Computed properties of NaMg4Sb3 (R-3m)

NaMg4Sb3 was modelled from KMg4Sb3 (R-3m; itself a constructed crystal) by replacing K by Na.

We optimised the atoms and lattice with plane-wave r2SCAN in VASP, keeping the symmetry. We then ran G0W0@HSE06 (VASP) on the result.

Computing times, on virtual CPUs of a shared Intel Xeon server
Method | k-points | One run
r2SCAN (VASP) | 6×6×6 | 2.4 min on 1 CPU
HSE06 (VASP) | 4×4×4 | 3.9 min on 6 CPUs
DD-RSH-CAM (VASP) | 4×4×4 | 3.7 min on 6 CPUs
G0W0@HSE06 (VASP) | 2×2×2 | 9.7 min on 16 CPUs
evGW0@r2SCAN (VASP) | 2×2×2 | 7.5 min on 8 CPUs
One run is the wall time to compute the 8-atom cell from scratch, at fixed geometry with those k-points, plus any analysis of its bands, orbitals and charges, which differs between methods. One run of DD-RSH-CAM (VASP) leaves out the run for its permittivity.

The G0W0@HSE06 gap is rough, as its basis and k-mesh aren't fully converged. Spin-orbit coupling is left out of the properties listed below, though the crystal holds Sb. For the thermal conductivity, force constants were fitted to randomly displaced supercells, with k-meshes of their own, for the phonons' Boltzmann equation with three-phonon, four-phonon and isotope scattering. The crystal is perfect, ordered and at its 0 K volume, and conduction and scattering by electrons are left out. With r2SCAN or PBEsol, half of about 90 measured crystals came within a fifth and nine in ten within a factor of 2, not counting the softest and most anharmonic, for which no value is given. Heat that tunnels between modes is added, by Wigner's formula. Where no program gave Born charges under r2SCAN, PBEsol's were used, which in eleven tests changed a value by up to 4%. Where vibrations are sensitive to thermal motion, as here, PBEsol has typically come out a sixth too low. A learned potential lacks long-range dipole forces, and is typically 10 to 25% from DFT.

The crystal is trigonal (R-3m). Its primitive cell in extended XYZ format, in Å:
8
Lattice="-4.7059 0 0 2.353 -4.0754 0 2.353 1.3585 11.7754" pbc="T T T"
Mg 0 0 7.073
Mg 0 -2.717 4.703
Mg -2.353 -1.358 2.617
Mg 2.353 -1.358 9.159
Na 0 0 0
Sb 2.353 -1.358 5.888
Sb 0 0 9.826
Sb 0 -2.717 1.949

At 0 K, PBEsol in the program VASP finds no imaginary vibration at the zone centre.

Band gap (eV): r2SCAN gives 1.01, G0W0@HSE06 gives 1.40
Formation energy (eV/atom): r2SCAN gives −0.551
Volume per atom (Å³): r2SCAN gives 28.23
Mean lattice thermal conductivity at 300 K (W/(m K)): r2SCAN gives 1.72

In r2SCAN the gap is indirect; the valence edge is mainly Sb p; the conduction edge is mainly Mg s and Sb s. The self-consistent evGW0@r2SCAN in the program VASP gives a band gap of 1.35 eV. The machine-learned potential PET-MAD-S 1.6+D3(BJ) disagrees on the mean lattice thermal conductivity at 300 K, giving 2.48 W/(m K). PBEsol in the program VASP disagrees on the band gap, giving 0.60 eV.